Relaxed crystal structures

ZnSnSe2 (I4/mcm), relaxed in r2SCAN+rVV10:
{"group": "I4/mcm", "cell": {"a": 7.38, "c": 6.551}, "sites": [["Zn", "4b", 0, 0.5, 0.25], ["Sn", "4a", 0, 0, 0.25], ["Se", "8h", 0.1791, 0.6791, 0]]}

ZnSnSe2 (Pnma), relaxed in r2SCAN+rVV10:
{"group": "Pnma", "cell": {"a": 6.377, "b": 4.035, "c": 15.652}, "sites": [["Zn", "4c", 0.7122, 0.75, 0.1736], ["Sn", "4c", 0.1902, 0.25, 0.0613], ["Se", "4c", 0.6062, 0.25, 0.096], ["Se", "4c", 0.0988, 0.75, 0.177]]}

ZnSnSe2 (P3m1), relaxed in r2SCAN+rVV10:
{"group": "P3m1", "cell": {"a": 4.07, "c": 138.772}, "sites": [["Se", "1a", 0, 0, 0], ["Zn", "1b", "1/3", "2/3", 0.0061], ["Se", "1b", "1/3", "2/3", 0.0237], ["Zn", "1c", "2/3", "1/3", 0.0292], ["Se", "1c", "2/3", "1/3", 0.0469], ["Zn", "1a", 0, 0, 0.0524], ["Se", "1a", 0, 0, 0.07], ["Zn", "1b", "1/3", "2/3", 0.0755], ["Se", "1b", "1/3", "2/3", 0.0932], ["Zn", "1c", "2/3", "1/3", 0.0987], ["Se", "1c", "2/3", "1/3", 0.1163], ["Zn", "1a", 0, 0, 0.1218], ["Se", "1a", 0, 0, 0.1395], ["Zn", "1b", "1/3", "2/3", 0.145], ["Se", "1b", "1/3", "2/3", 0.1626], ["Zn", "1c", "2/3", "1/3", 0.1682], ["Se", "1c", "2/3", "1/3", 0.1858], ["Zn", "1a", 0, 0, 0.1913], ["Se", "1a", 0, 0, 0.209], ["Zn", "1b", "1/3", "2/3", 0.2145], ["Se", "1b", "1/3", "2/3", 0.2321], ["Zn", "1c", "2/3", "1/3", 0.2376], ["Se", "1c", "2/3", "1/3", 0.2553], ["Zn", "1a", 0, 0, 0.2608], ["Se", "1a", 0, 0, 0.2784], ["Zn", "1b", "1/3", "2/3", 0.2839], ["Se", "1b", "1/3", "2/3", 0.3016], ["Zn", "1c", "2/3", "1/3", 0.3071], ["Se", "1c", "2/3", "1/3", 0.3247], ["Zn", "1a", 0, 0, 0.3302], ["Se", "1a", 0, 0, 0.3479], ["Zn", "1b", "1/3", "2/3", 0.3534], ["Se", "1b", "1/3", "2/3", 0.371], ["Zn", "1c", "2/3", "1/3", 0.3765], ["Se", "1c", "2/3", "1/3", 0.3942], ["Zn", "1a", 0, 0, 0.3997], ["Se", "1a", 0, 0, 0.4173], ["Zn", "1b", "1/3", "2/3", 0.4228], ["Se", "1b", "1/3", "2/3", 0.4405], ["Zn", "1c", "2/3", "1/3", 0.4459], ["Se", "1c", "2/3", "1/3", 0.4636], ["Sn", "1a", 0, 0, 0.4746], ["Se", "1b", "1/3", "2/3", 0.4902], ["Sn", "1c", "2/3", "1/3", 0.5015], ["Se", "1a", 0, 0, 0.517], ["Sn", "1b", "1/3", "2/3", 0.5284], ["Se", "1c", "2/3", "1/3", 0.5438], ["Sn", "1a", 0, 0, 0.5552], ["Se", "1b", "1/3", "2/3", 0.5705], ["Sn", "1c", "2/3", "1/3", 0.5819], ["Se", "1a", 0, 0, 0.5972], ["Sn", "1b", "1/3", "2/3", 0.6086], ["Se", "1c", "2/3", "1/3", 0.6239], ["Sn", "1a", 0, 0, 0.6354], ["Se", "1b", "1/3", "2/3", 0.6506], ["Sn", "1c", "2/3", "1/3", 0.6621], ["Se", "1a", 0, 0, 0.6773], ["Sn", "1b", "1/3", "2/3", 0.6888], ["Se", "1c", "2/3", "1/3", 0.704], ["Sn", "1a", 0, 0, 0.7155], ["Se", "1b", "1/3", "2/3", 0.7308], ["Sn", "1c", "2/3", "1/3", 0.7422], ["Se", "1a", 0, 0, 0.7575], ["Sn", "1b", "1/3", "2/3", 0.7689], ["Se", "1c", "2/3", "1/3", 0.7842], ["Sn", "1a", 0, 0, 0.7957], ["Se", "1b", "1/3", "2/3", 0.811], ["Sn", "1c", "2/3", "1/3", 0.8224], ["Se", "1a", 0, 0, 0.8378], ["Sn", "1b", "1/3", "2/3", 0.8492], ["Se", "1c", "2/3", "1/3", 0.8645], ["Sn", "1a", 0, 0, 0.8759], ["Se", "1b", "1/3", "2/3", 0.8913], ["Sn", "1c", "2/3", "1/3", 0.9027], ["Se", "1a", 0, 0, 0.9182], ["Sn", "1b", "1/3", "2/3", 0.9295], ["Se", "1c", "2/3", "1/3", 0.945], ["Sn", "1a", 0, 0, 0.9564], ["Se", "1b", "1/3", "2/3", 0.972], ["Sn", "1c", "2/3", "1/3", 0.9834]]}

ZnSnSe2 (Pm), relaxed in r2SCAN+rVV10:
{"group": "Pm", "cell": {"a": 13.085, "b": 4.058, "c": 30.693, "beta": 88.73}, "sites": [["Sn", "1a", 0.095, 0, 0.0315], ["Sn", "1a", 0.6084, 0, 0.031], ["Se", "1a", 0.3012, 0, 0.0432], ["Se", "1a", 0.8089, 0, 0.0468], ["Zn", "1b", 0.348, 0.5, 0.0827], ["Zn", "1b", 0.8522, 0.5, 0.0863], ["Se", "1b", 0.0445, 0.5, 0.089], ["Se", "1b", 0.5427, 0.5, 0.0863], ["Zn", "1b", 0.1099, 0.5, 0.1634], ["Zn", "1b", 0.6074, 0.5, 0.1612], ["Se", "1b", 0.2954, 0.5, 0.1603], ["Se", "1b", 0.7934, 0.5, 0.1623], ["Zn", "1a", 0.354, 0, 0.1972], ["Zn", "1a", 0.8539, 0, 0.1981], ["Se", "1a", 0.0416, 0, 0.1982], ["Se", "1a", 0.5414, 0, 0.1968], ["Zn", "1a", 0.1006, 0, 0.2732], ["Zn", "1a", 0.6003, 0, 0.2719], ["Se", "1a", 0.288, 0, 0.2726], ["Se", "1a", 0.7877, 0, 0.2731], ["Zn", "1b", 0.3484, 0.5, 0.3092], ["Zn", "1b", 0.8487, 0.5, 0.3091], ["Se", "1b", 0.0361, 0.5, 0.3096], ["Se", "1b", 0.5358, 0.5, 0.3081], ["Zn", "1b", 0.0947, 0.5, 0.3848], ["Zn", "1b", 0.5938, 0.5, 0.3833], ["Se", "1b", 0.282, 0.5, 0.3845], ["Se", "1b", 0.7817, 0.5, 0.3839], ["Zn", "1a", 0.344, 0, 0.4203], ["Zn", "1a", 0.8466, 0, 0.4184], ["Se", "1a", 0.0319, 0, 0.4214], ["Se", "1a", 0.5301, 0, 0.4194], ["Zn", "1a", 0.0784, 0, 0.4987], ["Zn", "1a", 0.5787, 0, 0.4958], ["Se", "1a", 0.2722, 0, 0.4955], ["Se", "1a", 0.7725, 0, 0.4927], ["Se", "1b", 0.0269, 0.5, 0.5381], ["Se", "1b", 0.5324, 0.5, 0.5353], ["Sn", "1b", 0.3292, 0.5, 0.5516], ["Sn", "1b", 0.8206, 0.5, 0.5491], ["Sn", "1a", 0.0383, 0, 0.6435], ["Sn", "1a", 0.3739, 0, 0.6446], ["Sn", "1a", 0.7048, 0, 0.6445], ["Se", "1b", 0.1834, 0.5, 0.6557], ["Se", "1b", 0.5169, 0.5, 0.6568], ["Se", "1b", 0.8491, 0.5, 0.6586], ["Se", "1a", 0.0131, 0, 0.7332], ["Se", "1a", 0.3447, 0, 0.7324], ["Se", "1a", 0.6789, 0, 0.7327], ["Sn", "1b", 0.2003, 0.5, 0.7442], ["Sn", "1b", 0.5349, 0.5, 0.7451], ["Sn", "1b", 0.8702, 0.5, 0.7467], ["Sn", "1a", 0.1416, 0, 0.8363], ["Sn", "1a", 0.4742, 0, 0.8354], ["Sn", "1a", 0.8106, 0, 0.8373], ["Se", "1b", -0.0016, 0.5, 0.8503], ["Se", "1b", 0.3309, 0.5, 0.8478], ["Se", "1b", 0.6656, 0.5, 0.8485], ["Se", "1a", 0.1623, 0, 0.9245], ["Se", "1a", 0.4938, 0, 0.9238], ["Se", "1a", 0.8266, 0, 0.9258], ["Sn", "1b", -0.0301, 0.5, 0.9389], ["Sn", "1b", 0.3079, 0.5, 0.9372], ["Sn", "1b", 0.6369, 0.5, 0.9363]]}

ZnSnSe2 (Pmn21), relaxed in r2SCAN+rVV10:
{"group": "Pmn2_1", "cell": {"a": 4.031, "b": 77.396, "c": 6.386}, "sites": [["Zn", "2a", 0, 0.0075, 0.7123], ["Se", "2a", 0, 0.0073, 0.0921], ["Zn", "2a", 0, 0.0372, 0.2123], ["Se", "2a", 0, 0.0374, 0.5921], ["Zn", "2a", 0, -0.0521, 0.2123], ["Se", "2a", 0, -0.052, 0.5921], ["Zn", "2a", 0, -0.0819, 0.7123], ["Se", "2a", 0, -0.082, 0.0921], ["Zn", "2a", 0, 0.0968, 0.7123], ["Se", "2a", 0, 0.0966, 0.0921], ["Zn", "2a", 0, 0.1265, 0.2122], ["Se", "2a", 0, 0.1267, 0.5921], ["Zn", "2a", 0, -0.1415, 0.2123], ["Se", "2a", 0, -0.1413, 0.5921], ["Zn", "2a", 0, -0.1712, 0.712], ["Se", "2a", 0, -0.1714, 0.0919], ["Zn", "2a", 0, 0.1859, 0.7154], ["Se", "2a", 0, 0.186, 0.0933], ["Zn", "2a", 0, 0.2162, 0.1982], ["Se", "2a", 0, 0.2158, 0.5873], ["Se", "2a", 0, -0.2321, 0.5972], ["Sn", "2a", 0, -0.2391, 0.1821], ["Sn", "2a", 0, 0.2642, 0.3127], ["Se", "2a", 0, 0.27, 0.8809], ["Se", "2a", 0, -0.2883, 0.8805], ["Sn", "2a", 0, -0.294, 0.311], ["Sn", "2a", 0, 0.3194, 0.1701], ["Se", "2a", 0, 0.3253, 0.6016], ["Se", "2a", 0, -0.3434, 0.6018], ["Sn", "2a", 0, -0.3492, 0.1705], ["Sn", "2a", 0, 0.3747, 0.3128], ["Se", "2a", 0, 0.3805, 0.8814], ["Se", "2a", 0, -0.3986, 0.8814], ["Sn", "2a", 0, -0.4044, 0.3127], ["Sn", "2a", 0, 0.4299, 0.1701], ["Se", "2a", 0, 0.4357, 0.6015], ["Se", "2a", 0, -0.4539, 0.6015], ["Sn", "2a", 0, -0.4596, 0.1701], ["Sn", "2a", 0, 0.4851, 0.3129], ["Se", "2a", 0, 0.4909, 0.8815]]}

ZnSnSe2 (Pmn21), relaxed in r2SCAN+rVV10:
{"group": "Pmn2_1", "cell": {"a": 3.977, "b": 85.39, "c": 5.914}, "sites": [["Zn", "2a", 0, 0.0114, -0.0009], ["Se", "2a", 0, -0.0114, 0.7462], ["Zn", "2a", 0, -0.0343, -0.0009], ["Se", "2a", 0, 0.0343, 0.7462], ["Zn", "2a", 0, 0.0572, -0.0009], ["Se", "2a", 0, -0.0572, 0.7462], ["Zn", "2a", 0, -0.08, -0.0009], ["Se", "2a", 0, 0.0801, 0.7462], ["Zn", "2a", 0, 0.1029, -0.001], ["Se", "2a", 0, -0.1029, 0.7461], ["Zn", "2a", 0, -0.1257, -0.0009], ["Se", "2a", 0, 0.1258, 0.7462], ["Zn", "2a", 0, 0.1487, -0.0011], ["Se", "2a", 0, -0.1486, 0.746], ["Zn", "2a", 0, -0.1714, -0.0003], ["Se", "2a", 0, 0.1717, 0.7465], ["Zn", "2a", 0, 0.1946, 0], ["Se", "2a", 0, -0.1941, 0.7454], ["Zn", "2a", 0, -0.217, -0.0059], ["Se", "2a", 0, 0.2175, 0.746], ["Se", "2a", 0, -0.2409, 0.7694], ["Sn", "2a", 0, 0.2464, 0.971], ["Sn", "2a", 0, -0.2767, 1.1556], ["Se", "2a", 0, -0.2827, 0.636], ["Se", "2a", 0, 0.2986, 0.6346], ["Sn", "2a", 0, 0.3044, 1.1681], ["Sn", "2a", 0, -0.3297, 0.3628], ["Se", "2a", 0, -0.3348, 0.8991], ["Se", "2a", 0, 0.3516, 0.8998], ["Sn", "2a", 0, 0.3567, 0.362], ["Sn", "2a", 0, -0.3819, 1.175], ["Se", "2a", 0, -0.3871, 0.6369], ["Se", "2a", 0, 0.4038, 0.6369], ["Sn", "2a", 0, 0.4091, 1.1749], ["Sn", "2a", 0, -0.4341, 0.3608], ["Se", "2a", 0, -0.4394, 0.899], ["Se", "2a", 0, 0.4561, 0.899], ["Sn", "2a", 0, 0.4614, 0.3608], ["Sn", "2a", 0, -0.4864, 1.1753], ["Se", "2a", 0, -0.4917, 0.637]]}

ZnSnSe2 (Pna21), relaxed in r2SCAN+rVV10:
{"group": "Pna2_1", "cell": {"a": 6.403, "b": 10.297, "c": 6.258}, "sites": [["Zn", "4a", 0.0673, 0.1251, 0], ["Sn", "4a", 0.4744, 0.1253, 0.4646], ["Se", "4a", 0.0515, 0.0933, 0.3902], ["Se", "4a", 0.4349, 0.157, 0.9029]]}

ZnSnSe2 (P3m1), relaxed in r2SCAN+rVV10:
{"group": "P3m1", "cell": {"a": 4.054, "c": 7.225}, "sites": [["Se", "1a", 0, 0, 0], ["Zn", "1b", "1/3", "2/3", 0.1085], ["Se", "1b", "1/3", "2/3", 0.4531], ["Sn", "1c", "2/3", "1/3", 0.6623]]}

ZnSnSe2 (Pmn21), relaxed in r2SCAN+rVV10:
{"group": "Pmn2_1", "cell": {"a": 4.022, "b": 78.646, "c": 6.392}, "sites": [["Zn", "2a", 0, 0.0073, 0.7075], ["Se", "2a", 0, 0.0072, 0.087], ["Zn", "2a", 0, 0.0367, 0.2075], ["Se", "2a", 0, 0.0367, 0.587], ["Zn", "2a", 0, -0.0513, 0.2075], ["Se", "2a", 0, -0.0513, 0.587], ["Zn", "2a", 0, -0.0807, 0.7074], ["Se", "2a", 0, -0.0807, 0.087], ["Zn", "2a", 0, 0.0953, 0.7075], ["Se", "2a", 0, 0.0953, 0.087], ["Zn", "2a", 0, 0.1247, 0.2073], ["Se", "2a", 0, 0.1247, 0.5869], ["Zn", "2a", 0, -0.1392, 0.2077], ["Se", "2a", 0, -0.1393, 0.5872], ["Zn", "2a", 0, -0.1688, 0.7068], ["Se", "2a", 0, -0.1686, 0.0866], ["Zn", "2a", 0, 0.1829, 0.712], ["Se", "2a", 0, 0.1835, 0.089], ["Zn", "2a", 0, 0.2135, 0.1879], ["Se", "2a", 0, 0.2122, 0.5798], ["Se", "2a", 0, -0.2293, 0.5958], ["Sn", "2a", 0, -0.2346, 0.1829], ["Sn", "2a", 0, 0.2623, 0.3817], ["Se", "2a", 0, 0.2673, 0.8267], ["Se", "2a", 0, -0.2854, 0.8269], ["Sn", "2a", 0, -0.2904, 0.389], ["Sn", "2a", 0, 0.3193, 0.1554], ["Se", "2a", 0, 0.3222, 0.5898], ["Se", "2a", 0, -0.3424, 0.5899], ["Sn", "2a", 0, -0.3453, 0.1551], ["Sn", "2a", 0, 0.3745, 0.3839], ["Se", "2a", 0, 0.3787, 0.8277], ["Se", "2a", 0, -0.3978, 0.8262], ["Sn", "2a", 0, -0.4016, 0.3958], ["Sn", "2a", 0, 0.43, 0.6221], ["Se", "2a", 0.5, 0.4531, 0.5622], ["Se", "2a", 0.5, -0.4352, 0.562], ["Sn", "2a", 0, -0.4582, 0.6229], ["Sn", "2a", 0, 0.487, 0.3918], ["Se", "2a", 0, 0.4899, 0.8262]]}

SnSe (R3m), no spin, relaxed in r2SCAN+rVV10:
{"group": "R3m", "cell": {"a": 4.224, "c": 10.494}, "sites": [["Se", "3a", 0, 0, 0], ["Sn", "3a", 0, 0, 0.4836]]}

ZnSnSe2 (P21/m), relaxed in r2SCAN+rVV10:
{"group": "P2_1/m", "cell": {"a": 6.384, "b": 4.034, "c": 46.548, "beta": 90.01}, "sites": [["Zn", "2e", 0.207, 0.25, 0.2421], ["Zn", "2e", 0.2241, 0.25, 0.3909], ["Zn", "2e", 0.279, 0.25, 0.6335], ["Zn", "2e", 0.7082, 0.25, 0.4413], ["Zn", "2e", 0.7241, 0.25, 0.2925], ["Zn", "2e", 0.7791, 0.25, 0.683], ["Sn", "2e", 0.1791, 0.25, 0.0706], ["Sn", "2e", 0.1806, 0.25, 0.8872], ["Sn", "2e", 0.3092, 0.25, 0.7959], ["Sn", "2e", 0.3211, 0.25, 0.1624], ["Sn", "2e", 0.3207, 0.25, 0.9789], ["Sn", "2e", 0.8097, 0.25, 0.5206], ["Se", "2e", 0.0968, 0.25, 0.4405], ["Se", "2e", 0.1022, 0.25, 0.2924], ["Se", "2e", 0.3939, 0.25, 0.5323], ["Se", "2e", 0.3991, 0.25, 0.6832], ["Se", "2e", 0.5963, 0.25, 0.2429], ["Se", "2e", 0.6022, 0.25, 0.3911], ["Se", "2e", 0.6106, 0.25, 0.061], ["Se", "2e", 0.6112, 0.25, 0.8776], ["Se", "2e", 0.8893, 0.25, 0.1527], ["Se", "2e", 0.8893, 0.25, 0.9693], ["Se", "2e", 0.8939, 0.25, 0.7842], ["Se", "2e", 0.899, 0.25, 0.6333]]}
